Relaxed structures from a DFT study of a 3-layer stack of α-In2Se3 (fourfold side down) in AbBcA CbBaC AbBcA stacking; sites lettered from the bottom, anions in capitals

They can include metastable forms, forms that only their symmetry keeps from distorting, and reference structures, such as a clean host or a free molecule. Many lattices were held, and may come from another functional.

A free-standing sheet (6 In and 9 Se atoms), relaxed in r2SCAN+rVV10:
15
Lattice="3.4881 -2.0138 0 3.4881 2.0138 0 0 0 41" pbc="T T F"
Se 0 0 7.289
In 2.325 0 8.526
Se 2.325 0 11.043
In 4.651 0 12.716
Se 0 0 14.039
Se 4.651 0 17.131
In 2.325 0 18.364
Se 2.325 0 20.882
In 0 0 22.551
Se 4.651 0 23.876
Se 0 0 26.967
In 2.325 0 28.2
Se 2.325 0 30.718
In 4.651 0 32.397
Se 0 0 33.72

A free-standing sheet (6 In and 9 Se atoms), relaxed in rev-vdW-DF2:
15
Lattice="3.5131 -2.0283 0 3.5131 2.0283 0 0 0 41" pbc="T T F"
Se 0 0 7.307
In 2.342 0 8.565
Se 2.342 0 11.114
In 4.684 0 12.781
Se 0 0 14.132
Se 4.684 0 17.094
In 2.342 0 18.35
Se 2.342 0 20.901
In 0 0 22.563
Se 4.684 0 23.917
Se 0 0 26.875
In 2.342 0 28.13
Se 2.342 0 30.68
In 4.684 0 32.357
Se 0 0 33.705

A free-standing sheet (6 In and 9 Se atoms), relaxed in optB86b-vdW:
15
Lattice="3.505 -2.0236 0 3.505 2.0236 0 0 0 41" pbc="T T F"
Se 0 0 7.3
In 2.337 0 8.562
Se 2.337 0 11.108
In 4.673 0 12.776
Se 0 0 14.129
Se 4.673 0 17.093
In 2.337 0 18.352
Se 2.337 0 20.9
In 0 0 22.563
Se 4.673 0 23.918
Se 0 0 26.878
In 2.337 0 28.137
Se 2.337 0 30.684
In 4.673 0 32.361
Se 0 0 33.711

A free-standing sheet (6 In and 9 Se atoms), relaxed in LDA:
15
Lattice="3.4482 -1.9908 0 3.4482 1.9908 0 0 0 41" pbc="T T F"
Se 0 0 7.616
In 2.299 0 8.852
Se 2.299 0 11.362
In 4.598 0 12.99
Se 0 0 14.325
Se 4.598 0 17.151
In 2.299 0 18.388
Se 2.299 0 20.901
In 0 0 22.524
Se 4.598 0 23.861
Se 0 0 26.683
In 2.299 0 27.92
Se 2.299 0 30.431
In 4.598 0 32.069
Se 0 0 33.396
